Relaxed structures from a DFT study of these cases:
- an O vacancy with added N near the interface of amorphous Al2O3 on amorphous InGaZnO4
- an O vacancy near the interface of amorphous Al2O3 on amorphous InGaZnO4

They can include metastable forms and reference structures, such as a clean host or a free molecule. Learned potentials proposed many of the starting structures, and made any amorphous part.

A periodic cell (Al52Ga20In20NO157Zn20, charge +1), relaxed in r2SCAN:
270
Lattice="11 0 0 0 11 0 0 0 25.6374" pbc="T T T"
O 0.335 9.917 0.247
O 7.627 9.48 0.263
Ga 8.301 3.769 0.355
In 2.591 3.957 0.491
O 5.725 7.14 0.612
Zn 7.002 0.265 0.727
Zn 3.585 0.548 0.722
Ga 5.712 5.284 1.123
O 8.976 5.353 1.09
In 3.615 7.51 1.082
O 1.441 7.715 1.123
In 9.472 9.103 1.105
O 5.91 3.249 1.205
In 10.976 6.151 1.184
O 3.858 5.387 1.318
O 3.121 2.227 1.624
O 9.087 2.675 1.639
O 3.403 9.777 1.557
Zn 10.989 2.896 1.661
O 0.424 0.978 1.765
Zn 1.53 9.632 1.852
O 0.94 4.472 2.171
O 5.819 0.289 2.314
Ga 5.852 2.099 2.59
O 9.701 7.531 2.556
O 8.852 10.574 2.555
O 6.431 5.559 2.896
Zn 8.484 5.801 2.969
O 4.385 7.701 3.083
Ga 10.432 0.304 3.151
Ga 2.905 2.019 3.416
In 4.393 9.882 3.44
O 0.459 9.713 3.495
Zn 8.874 2.834 3.556
O 1.119 6.717 3.692
O 7.187 2.02 3.868
O 4.643 2.675 3.889
Ga 1.375 4.865 3.949
Zn 5.046 4.683 4.034
Ga 10.8 7.968 3.994
O 2.972 0.326 4.059
O 1.683 2.984 4.332
O 9.341 4.534 4.259
Zn 2.942 7.121 4.257
In 6.104 7.328 4.329
In 7.528 10.91 4.303
O 6.136 9.393 4.441
O 10.105 1.447 4.539
O 3.24 5.185 4.541
O 7.995 6.918 5.047
Zn 1.701 10.188 4.991
O 3.054 8.829 5.124
Ga 5.749 2.355 5.514
Zn 0.095 2.876 5.594
O 6.208 4.164 5.564
O 8.867 10.098 5.717
O 0.829 4.834 5.832
O 10.743 8.103 5.795
O 6.631 0.856 6.037
In 8.269 4.983 5.967
O 5.139 6.786 6.153
In 2.783 3.965 6.286
O 4.122 2.243 6.525
Zn 0.324 6.451 6.695
In 8.749 8.221 6.704
O 0.938 10.692 6.698
In 9.88 0.49 6.857
In 3.937 8.256 6.932
Zn 2.728 0.86 7.097
O 1.466 2.472 7.104
O 9.684 2.619 7.058
O 9.46 6.233 7.365
O 4.18 10.364 7.367
Zn 5.622 5.357 7.454
O 1.825 7.538 7.555
Ga 0.854 9.136 7.736
O 7.43 4.479 7.83
In 6.372 10.802 7.797
O 3.935 4.458 7.946
O 7.039 8.765 7.882
O 8.385 0.404 8.403
Ga 4.374 2.691 8.449
In 8.03 2.587 8.516
O 10.172 8.877 8.464
O 6.035 1.877 8.606
In 0.228 3.046 8.693
Zn 8.595 5.553 9.009
O 4.188 8.231 9.041
O 3.256 1.218 9.118
O 10.866 1.012 9.197
O 1.927 9.697 9.226
Ga 3.82 10.127 9.24
O 5.92 5.982 9.405
Zn 2.258 7.496 9.531
O 9.494 3.866 9.634
In 6.277 8.023 9.668
Zn 1.522 0.454 9.914
O 5.567 10.427 9.931
O 1.561 3.702 10.107
Ga 10.078 7.975 10.098
O 4.571 3.339 10.314
O 8.449 7.039 10.281
In 9.319 0.276 10.374
Ga 4.738 5.179 10.534
O 0.548 6.967 10.477
Zn 5.987 1.543 10.585
O 7.932 1.834 10.646
O 3.132 6.26 10.758
Ga 2.934 2.754 11.046
O 9.761 9.457 11.271
O 2.107 1.191 11.578
In 1.321 5.22 11.633
O 3.257 9.277 11.607
In 9.159 3.214 11.664
O 5.757 8.291 11.756
Ga 4.069 7.393 11.99
Zn 4.953 10.297 11.973
Zn 8.057 6.267 12.069
O 5.067 1.227 12.2
O 10.16 1.294 12.293
O 5.153 5.811 12.258
O 2.821 3.899 12.451
O 7.703 4.491 12.451
O 10.528 4.513 12.49
Ga 0.964 1.276 12.959
Ga 2.062 9.132 12.998
Ga 9.679 9.036 13.083
O 8.228 7.862 13.185
O 0.36 8.233 13.354
Zn 4.165 4.702 13.511
O 2.986 7.548 13.487
Ga 6.476 8.3 13.526
Ga 5.786 1.638 13.836
O 7.59 2.1 13.751
O 5.938 10.038 13.782
O 1.458 10.674 13.842
Al 7.422 3.966 14.134
O 1.349 5.362 14.053
O 0.563 2.497 14.244
Al 10.787 4.41 14.299
O 5.568 3.538 14.393
O 9.482 10.289 14.413
In 9.443 1.442 14.48
Al 0.636 6.922 14.522
O 9.172 3.659 14.857
O 10.077 6.183 14.852
O 5.471 7.641 14.926
O 7.226 5.579 15.012
O 3.365 9.42 15.167
N 4.86 0.992 15.303
O 3.999 5.72 15.311
Al 3.539 7.558 15.276
Al 4.997 10.211 15.271
Al 1.915 10.394 15.605
O 2.84 3.48 15.676
Al 2.209 5.17 15.822
O 1.814 7.069 15.807
Al 8.636 6.335 15.858
Al 1.242 2.531 16
Al 4.584 3.35 15.956
Al 5.739 6.108 15.974
O 0.383 4.187 16.136
Al 9.62 9.659 16.086
O 2.061 0.987 16.216
O 8.682 8.124 16.178
O 10.372 1.772 16.446
O 0.393 9.688 16.359
O 4.926 1.747 16.569
Al 9.661 3.456 16.703
O 5.606 9.603 16.821
O 8.214 10.47 16.833
O 5.627 4.474 16.951
O 8.74 5.03 17.133
Al 7.223 8.838 17.1
O 7.902 2.584 17.158
O 3.905 7.588 17.229
O 6.75 6.924 17.276
Al 7.209 4.129 17.632
O 2.727 10.099 17.628
O 2.381 5.216 17.665
Al 7.921 0.939 17.804
Al 4.217 9.197 17.847
Al 2.451 0.975 17.981
O 1.423 2.567 17.973
Al 0.938 9.536 18.092
Al 2.688 6.823 18.26
O 10.178 3.444 18.515
Al 1.097 4.301 18.525
O 1.365 7.92 18.608
O 6.488 0.491 18.738
Al 10.845 1.778 18.722
O 10.21 9.109 18.721
O 0.916 0.196 18.839
O 0.044 5.703 18.834
O 9.32 0.82 18.904
O 7.2 8.76 18.878
Al 7.257 6.941 19.033
O 3.611 1.334 19.201
Al 9.399 4.982 19.248
O 7.468 4.597 19.308
Al 10.671 7.401 19.282
O 8.941 6.76 19.362
Al 5.256 1.448 19.583
O 4.647 9.208 19.606
Al 9.404 10.283 19.782
O 3.498 6.691 19.879
Al 6.412 9.996 19.921
O 6.043 6.39 20.223
O 1.862 4.255 20.266
O 0.499 1.898 20.472
O 6.1 2.712 20.532
Al 6.232 4.601 20.74
Al 4.908 7.663 20.695
Al 0.957 0.18 20.767
O 7.955 10.434 20.751
O 5.372 0.255 20.944
O 2.153 9.831 20.854
O 9.808 4.661 20.975
Al 2.977 5.439 20.986
O 0.105 7.435 21.012
O 10.468 10.32 21.149
Al 3.895 10.101 21.235
Al 1.36 3.02 21.448
O 4.422 4.536 21.545
O 6.238 8.761 21.475
Al 0.102 5.75 21.824
Al 1.625 8.16 21.761
Al 6.68 1.627 21.937
O 3.708 8.334 21.961
O 1.908 6.309 22.106
O 8.322 2.328 22.329
O 7.219 4.864 22.279
Al 7.578 9.621 22.266
O 2.77 2.409 22.42
Al 8.887 4.191 22.419
O 1.015 0.46 22.577
O 0.566 4.007 22.652
Al 4.189 3.372 22.887
Al 10.621 10.245 22.942
O 3.862 10.857 22.913
O 6.924 0.097 23.081
O 9.839 5.932 23.109
O 9.073 9.08 23.062
O 5.653 2.421 23.159
Al 2.486 0.867 23.339
O 0.793 8.843 23.275
O 5.056 6.436 23.437
Al 4.199 7.903 23.628
Al 6.596 5.754 23.697
Al 9.314 7.444 23.799
Al 5.347 10.823 23.878
Al 8.8 1.782 23.957
O 10.035 0.537 24.247
O 9.368 3.576 24.223
O 7.606 7.149 24.201
Al 0.149 3.974 24.34
O 5.419 9.093 24.285
O 4.067 3.501 24.658
O 2.87 8.024 24.733
O 2.18 0.583 25.005
Al 5.744 2.689 25.038
Al 1.089 8.383 25.024
O 6.694 4.59 25.073
O 7.547 1.97 25.211
O 1.034 5.191 25.218
Al 6.628 8.212 25.248
O 5.227 0.859 25.291
O 10.303 7.671 25.254
O 0.604 2.605 25.36
Al 0.484 0.762 25.549

A periodic cell (Al52Ga20In20NO157Zn20, charge +3), relaxed in r2SCAN:
270
Lattice="11 0 0 0 11 0 0 0 25.6374" pbc="T T T"
O 7.635 9.498 0.261
O 0.344 9.922 0.263
Ga 8.318 3.816 0.405
In 2.614 3.977 0.533
O 5.715 7.157 0.607
Zn 3.598 0.562 0.748
Zn 7.075 0.291 0.788
Ga 5.725 5.31 1.137
O 8.982 5.393 1.142
In 3.618 7.526 1.105
O 1.452 7.731 1.148
In 9.477 9.116 1.1
O 5.918 3.271 1.223
In 10.986 6.172 1.221
O 3.874 5.402 1.365
O 3.397 9.808 1.601
O 3.142 2.235 1.656
O 9.122 2.697 1.653
Zn 0.022 2.911 1.691
O 0.444 0.99 1.792
Zn 1.522 9.645 1.876
O 0.961 4.496 2.185
O 5.863 0.297 2.384
O 8.814 10.642 2.491
Ga 5.822 2.125 2.599
O 9.687 7.579 2.574
O 6.433 5.591 2.906
Zn 8.486 5.858 3.01
Ga 10.395 0.328 3.137
O 4.369 7.72 3.102
Ga 2.887 2.044 3.445
O 0.421 9.744 3.502
In 4.347 9.898 3.494
Zn 8.864 2.881 3.553
O 1.074 6.737 3.711
O 7.173 2.097 3.864
O 4.625 2.716 3.899
Zn 5.013 4.724 4.001
Ga 1.357 4.891 3.97
Ga 10.773 8.006 4.018
O 2.966 0.373 4.145
Zn 2.907 7.142 4.244
In 7.447 10.937 4.218
O 1.654 3.015 4.336
O 9.379 4.557 4.279
In 6.091 7.351 4.331
O 10.09 1.456 4.548
O 6.078 9.414 4.513
O 3.219 5.216 4.563
O 7.994 6.929 5.024
Zn 1.65 10.223 4.996
O 2.989 8.848 5.118
Ga 5.76 2.418 5.492
Zn 0.091 2.927 5.586
O 6.186 4.235 5.556
O 8.805 10.081 5.607
O 10.733 8.15 5.825
O 0.83 4.87 5.869
O 6.65 0.915 5.997
In 8.272 5 5.961
O 5.119 6.827 6.151
In 2.78 4.026 6.32
O 4.133 2.307 6.524
In 9.81 0.527 6.67
Zn 0.301 6.482 6.714
In 8.722 8.245 6.674
O 0.872 10.737 6.695
In 3.889 8.275 6.912
Zn 2.724 0.908 7.024
O 9.69 2.643 7.033
O 1.482 2.494 7.093
O 4.163 10.41 7.302
Zn 5.627 5.366 7.381
O 9.428 6.269 7.37
O 1.795 7.579 7.566
Ga 0.801 9.174 7.717
In 6.367 10.821 7.706
O 7.42 4.462 7.809
O 7.035 8.81 7.859
O 3.947 4.499 7.996
O 8.4 0.416 8.312
Ga 4.388 2.708 8.426
In 8.038 2.579 8.48
O 10.138 8.904 8.492
O 6.04 1.875 8.563
In 0.21 3.042 8.658
Zn 8.547 5.556 8.989
O 4.174 8.291 9.025
O 3.261 1.243 9.126
O 1.921 9.726 9.204
Ga 3.805 10.2 9.154
O 10.859 1.074 9.297
O 5.934 6.027 9.334
Zn 2.234 7.567 9.532
O 9.47 3.867 9.611
In 6.255 8.059 9.616
Zn 1.509 0.457 9.921
O 5.545 10.461 9.901
O 1.571 3.702 10.053
Ga 10.052 7.95 10.086
In 9.287 0.204 10.275
O 4.594 3.345 10.306
O 8.413 7.033 10.278
Ga 4.703 5.206 10.383
Zn 5.977 1.51 10.511
O 0.537 6.969 10.483
O 7.922 1.77 10.64
O 3.123 6.274 10.716
Ga 2.93 2.74 10.983
O 9.741 9.438 11.264
O 2.12 1.186 11.588
In 9.174 3.167 11.606
In 1.304 5.199 11.553
O 3.223 9.23 11.637
O 5.734 8.36 11.74
Zn 4.9 10.28 11.873
Zn 7.964 6.21 12.009
Ga 4.053 7.396 11.953
O 4.997 1.203 12.134
O 5.213 5.855 12.138
O 10.134 1.27 12.339
O 2.814 3.894 12.401
O 10.541 4.458 12.446
O 7.707 4.423 12.452
Ga 0.949 1.262 12.939
Ga 2.043 9.097 13.022
Ga 9.678 9.01 13.06
O 8.235 7.814 13.164
Zn 4.228 4.71 13.313
O 0.362 8.209 13.351
Ga 6.529 8.36 13.436
O 2.991 7.479 13.494
Ga 5.803 1.645 13.667
O 7.555 2.054 13.838
O 6.008 10.121 13.792
O 1.46 10.66 13.857
Al 7.442 3.954 14.139
O 1.339 5.293 14.05
O 0.587 2.486 14.24
Al 10.781 4.339 14.241
O 5.528 3.486 14.323
O 9.481 10.236 14.412
In 9.449 1.391 14.456
Al 0.626 6.862 14.463
O 9.163 3.627 14.837
O 10.073 6.138 14.803
O 5.454 7.818 14.923
O 7.204 5.612 14.987
O 3.323 9.373 15.168
Al 5.049 9.803 15.23
N 4.983 0.883 15.314
O 4.149 5.629 15.284
Al 3.473 7.459 15.277
Al 1.884 10.367 15.622
O 2.81 3.458 15.703
Al 4.517 3.767 15.822
Al 8.666 6.31 15.83
O 1.786 6.973 15.789
Al 2.003 5.089 15.859
Al 1.192 2.467 16.009
Al 5.799 6.197 16.006
O 0.357 4.155 16.128
Al 9.634 9.629 16.085
O 2.124 0.968 16.203
O 4.765 1.66 16.224
O 8.703 8.092 16.195
O 10.364 1.739 16.397
O 0.398 9.673 16.394
Al 9.648 3.421 16.698
O 8.233 10.452 16.837
O 5.626 9.594 16.872
O 5.683 4.478 16.954
O 7.872 2.535 17.145
O 8.719 4.999 17.094
O 3.896 7.534 17.177
Al 7.277 8.844 17.154
O 6.741 6.975 17.319
Al 7.237 4.093 17.666
O 2.377 5.169 17.662
O 2.741 10.077 17.653
Al 7.96 0.909 17.842
Al 4.212 9.139 17.863
Al 2.439 0.963 18.002
O 1.371 2.531 17.972
Al 0.95 9.509 18.139
Al 2.712 6.767 18.279
O 10.129 3.395 18.52
Al 1.134 4.256 18.593
O 1.387 7.871 18.59
O 6.49 0.5 18.724
Al 10.842 1.761 18.802
O 10.24 9.079 18.768
O 0.95 0.183 18.876
O 9.349 0.769 18.925
O 3.754 1.557 18.914
O 0.064 5.645 18.854
O 7.292 8.783 18.924
Al 7.287 6.963 19.076
O 7.495 4.532 19.339
Al 9.413 4.935 19.297
Al 10.696 7.356 19.292
O 8.965 6.715 19.354
Al 5.278 1.441 19.629
O 4.672 9.068 19.573
Al 9.374 10.229 19.823
O 3.526 6.62 19.878
Al 6.374 9.976 19.939
O 6.084 6.361 20.239
O 1.888 4.205 20.299
O 0.515 1.881 20.512
O 6.16 2.653 20.612
Al 4.925 7.611 20.719
Al 0.944 0.148 20.812
O 5.202 0.153 20.844
Al 6.268 4.576 20.782
O 7.915 10.467 20.772
O 2.144 9.798 20.865
O 9.843 4.641 21.006
Al 3.001 5.399 21.014
O 0.124 7.41 21.018
O 10.446 10.312 21.185
Al 3.868 10.026 21.306
Al 1.365 2.997 21.51
O 6.235 8.747 21.484
O 4.453 4.503 21.557
Al 1.623 8.131 21.795
Al 0.123 5.739 21.852
O 3.703 8.289 21.976
Al 6.794 1.718 22.052
O 1.923 6.279 22.117
O 7.253 4.859 22.31
Al 7.555 9.636 22.286
O 8.421 2.364 22.414
O 2.792 2.396 22.452
Al 8.94 4.238 22.488
O 1.028 0.443 22.602
O 0.571 4 22.696
Al 4.207 3.374 22.932
O 6.873 0.127 23.046
Al 10.613 10.243 22.984
O 3.861 10.83 22.955
O 9.84 5.945 23.112
O 9.056 9.099 23.088
O 5.696 2.471 23.215
O 0.785 8.826 23.291
Al 2.497 0.856 23.373
O 5.068 6.423 23.416
Al 6.61 5.756 23.719
Al 4.216 7.886 23.654
Al 9.318 7.457 23.817
Al 5.345 10.827 23.918
Al 8.885 1.842 24.054
O 7.614 7.153 24.219
O 10.068 0.55 24.292
O 9.407 3.629 24.307
O 5.441 9.089 24.277
Al 0.193 3.99 24.396
O 4.077 3.509 24.695
O 2.881 8.028 24.748
O 2.197 0.577 25.035
Al 1.098 8.382 25.047
Al 5.765 2.7 25.082
O 6.716 4.612 25.106
O 7.575 1.978 25.248
O 1.064 5.223 25.249
O 5.249 0.866 25.33
O 10.312 7.675 25.268
Al 6.641 8.224 25.262
O 0.643 2.612 25.391
Al 0.51 0.768 25.585

A periodic cell (Al52Ga20In20NO157Zn20, charge +3, net moment 2 μB), relaxed in r2SCAN:
270
Lattice="11 0 0 0 11 0 0 0 25.6374" pbc="T T T"
O 7.627 9.497 0.261
O 0.338 9.921 0.257
Ga 8.324 3.809 0.396
In 2.613 3.974 0.541
O 5.71 7.158 0.613
Zn 7.081 0.291 0.81
Zn 3.592 0.567 0.753
Ga 5.723 5.308 1.129
O 8.984 5.389 1.133
In 3.617 7.529 1.113
In 9.47 9.115 1.091
O 5.902 3.273 1.221
In 10.986 6.169 1.22
O 1.45 7.733 1.155
O 3.872 5.401 1.38
O 3.376 9.833 1.643
O 3.135 2.229 1.683
O 9.125 2.699 1.657
Zn 0.027 2.912 1.692
O 0.437 0.986 1.789
Zn 1.501 9.647 1.875
O 0.964 4.498 2.19
O 5.857 0.307 2.41
O 8.787 10.655 2.473
Ga 5.801 2.138 2.601
O 9.669 7.58 2.568
O 6.428 5.6 2.899
Zn 8.476 5.857 2.994
Ga 10.368 0.337 3.124
O 4.358 7.726 3.108
Ga 2.875 2.053 3.474
O 0.389 9.747 3.495
In 4.309 9.91 3.537
Zn 8.865 2.895 3.555
O 1.048 6.729 3.716
O 7.16 2.132 3.864
O 4.615 2.736 3.91
Zn 4.992 4.747 3.982
Ga 1.333 4.887 3.988
Ga 10.748 8.004 4.016
Zn 2.887 7.136 4.225
In 7.417 10.954 4.207
O 2.96 0.411 4.256
O 1.619 3.019 4.339
O 9.391 4.575 4.271
In 6.089 7.366 4.324
O 10.077 1.463 4.541
O 6.051 9.428 4.533
O 3.203 5.214 4.585
O 7.984 6.941 5.031
Zn 1.597 10.213 5
O 2.942 8.844 5.099
Ga 5.781 2.465 5.483
O 6.187 4.285 5.543
Zn 0.112 2.922 5.615
O 8.776 10.088 5.587
O 10.715 8.161 5.823
O 0.836 4.89 5.905
O 6.663 0.96 6.002
In 8.298 5.013 5.96
O 5.077 6.829 6.12
In 2.789 4.095 6.384
O 4.162 2.397 6.545
In 9.785 0.537 6.638
Zn 0.29 6.507 6.738
In 8.711 8.257 6.674
O 0.834 10.752 6.696
Zn 2.754 0.936 6.927
In 3.852 8.274 6.891
O 9.717 2.649 7.038
O 1.52 2.529 7.119
O 4.167 10.42 7.218
Zn 5.663 5.383 7.321
O 9.415 6.279 7.381
O 1.772 7.603 7.586
Ga 0.766 9.198 7.737
In 6.385 10.839 7.691
O 7.427 4.442 7.795
O 7.02 8.83 7.827
O 3.984 4.534 8.109
O 8.425 0.42 8.314
In 8.062 2.575 8.49
Ga 4.398 2.676 8.453
O 10.112 8.886 8.515
O 6.059 1.873 8.593
In 0.228 3.065 8.684
Zn 8.513 5.563 8.996
O 4.153 8.318 8.995
O 3.27 1.207 9.059
Ga 3.793 10.234 9.057
O 1.908 9.76 9.188
O 10.881 1.11 9.34
O 5.933 6.083 9.25
O 9.47 3.88 9.609
Zn 2.2 7.654 9.584
In 6.239 8.111 9.597
O 5.533 10.458 9.845
Zn 1.548 0.504 9.919
O 1.586 3.744 10.089
Ga 4.59 5.215 10.115
Ga 9.99 7.915 10.113
In 9.322 0.199 10.294
O 4.593 3.331 10.327
O 8.322 7.031 10.283
O 0.516 6.981 10.51
Zn 6.005 1.534 10.55
O 7.946 1.759 10.649
O 3.132 6.295 10.697
Ga 2.927 2.813 11.052
O 9.716 9.415 11.272
O 2.18 1.218 11.598
In 9.185 3.175 11.608
In 1.31 5.243 11.62
O 3.147 9.184 11.583
Zn 4.744 10.299 11.742
O 5.693 8.459 11.765
Zn 7.506 6.16 11.937
Ga 4.092 7.372 11.941
O 5.352 5.889 11.987
O 5.055 1.137 12.177
O 10.165 1.243 12.327
O 2.895 3.995 12.43
O 7.681 4.348 12.47
O 10.572 4.403 12.455
Ga 0.972 1.234 12.933
Ga 2.027 9.053 13.014
O 8.182 7.79 13.13
Ga 9.649 8.95 13.06
Zn 4.507 4.61 13.16
O 0.352 8.18 13.354
Ga 6.55 8.471 13.432
O 3.033 7.468 13.473
Ga 5.949 1.299 13.728
O 1.479 10.632 13.843
O 7.598 1.958 13.909
O 6.074 10.232 13.904
O 1.314 5.305 14.035
O 0.598 2.449 14.242
Al 7.432 3.875 14.157
Al 10.765 4.335 14.249
O 5.567 3.415 14.32
O 9.484 10.197 14.406
In 9.517 1.357 14.469
Al 0.598 6.856 14.489
O 9.166 3.597 14.842
O 10.056 6.124 14.815
O 5.485 7.879 14.905
O 7.197 5.579 14.983
O 3.341 9.361 15.164
O 4.191 5.647 15.264
Al 3.492 7.439 15.262
Al 5.064 9.759 15.269
N 4.92 0.918 15.454
Al 1.905 10.361 15.616
O 2.809 3.474 15.679
Al 4.521 3.757 15.784
Al 2.013 5.085 15.837
Al 8.644 6.293 15.828
O 1.8 6.97 15.773
Al 1.223 2.471 16.005
Al 5.808 6.167 16.01
O 0.36 4.147 16.114
Al 9.639 9.606 16.084
O 2.135 0.963 16.199
O 8.703 8.076 16.196
O 4.915 1.786 16.327
O 10.388 1.728 16.423
O 0.407 9.663 16.381
Al 9.651 3.408 16.701
O 8.243 10.435 16.843
O 5.68 4.47 16.947
O 5.626 9.595 16.909
O 8.721 4.988 17.098
O 7.895 2.53 17.159
O 3.902 7.533 17.179
Al 7.283 8.832 17.164
O 6.746 6.964 17.312
O 2.372 5.169 17.649
O 2.74 10.067 17.643
Al 7.232 4.081 17.662
Al 7.969 0.899 17.838
Al 4.205 9.132 17.883
Al 2.442 0.954 17.991
O 1.393 2.529 17.969
Al 0.952 9.504 18.127
Al 2.713 6.761 18.273
O 10.151 3.397 18.519
Al 1.134 4.252 18.584
O 1.39 7.869 18.586
O 6.513 0.484 18.738
Al 10.852 1.753 18.781
O 10.242 9.075 18.759
O 0.956 0.176 18.868
O 9.356 0.765 18.927
O 3.775 1.515 18.895
O 0.069 5.646 18.854
O 7.282 8.761 18.933
Al 7.287 6.938 19.076
O 7.489 4.544 19.332
Al 9.418 4.934 19.287
Al 10.699 7.355 19.289
O 8.969 6.712 19.352
Al 5.296 1.434 19.619
O 4.666 9.081 19.595
Al 9.385 10.226 19.822
O 3.525 6.622 19.876
Al 6.387 9.971 19.945
O 6.08 6.36 20.247
O 1.891 4.202 20.294
O 0.524 1.874 20.502
O 6.158 2.658 20.605
Al 4.924 7.611 20.726
Al 0.952 0.145 20.808
Al 6.264 4.573 20.781
O 7.929 10.451 20.779
O 5.228 0.166 20.862
O 2.156 9.802 20.868
O 9.84 4.638 21.002
Al 3 5.397 21.011
O 0.126 7.41 21.016
O 10.459 10.302 21.183
Al 3.884 10.027 21.306
Al 1.366 2.994 21.503
O 6.232 8.748 21.496
O 4.451 4.503 21.563
Al 0.121 5.737 21.846
Al 1.628 8.13 21.792
Al 6.778 1.703 22.043
O 3.701 8.286 21.983
O 1.922 6.276 22.117
O 7.251 4.856 22.31
Al 7.56 9.63 22.294
O 8.406 2.357 22.409
O 2.791 2.392 22.451
Al 8.937 4.229 22.48
O 1.028 0.44 22.603
O 0.571 3.996 22.691
Al 4.203 3.371 22.934
Al 10.619 10.238 22.981
O 3.867 10.829 22.958
O 6.882 0.121 23.059
O 9.841 5.939 23.111
O 9.062 9.094 23.093
O 5.688 2.458 23.216
O 0.791 8.823 23.292
Al 2.499 0.851 23.372
O 5.067 6.421 23.43
Al 6.611 5.754 23.718
Al 4.214 7.886 23.659
Al 9.32 7.45 23.817
Al 5.349 10.826 23.927
Al 8.873 1.832 24.046
O 7.615 7.15 24.221
O 10.066 0.55 24.289
O 9.407 3.619 24.3
O 5.436 9.088 24.284
Al 0.194 3.987 24.391
O 4.073 3.503 24.699
O 2.884 8.032 24.762
O 2.197 0.576 25.036
Al 1.098 8.38 25.047
Al 5.763 2.694 25.082
O 6.715 4.61 25.107
O 1.065 5.219 25.249
O 5.25 0.861 25.343
O 7.574 1.98 25.253
O 10.315 7.669 25.269
Al 6.638 8.22 25.262
O 0.647 2.613 25.393
Al 0.506 0.769 25.579
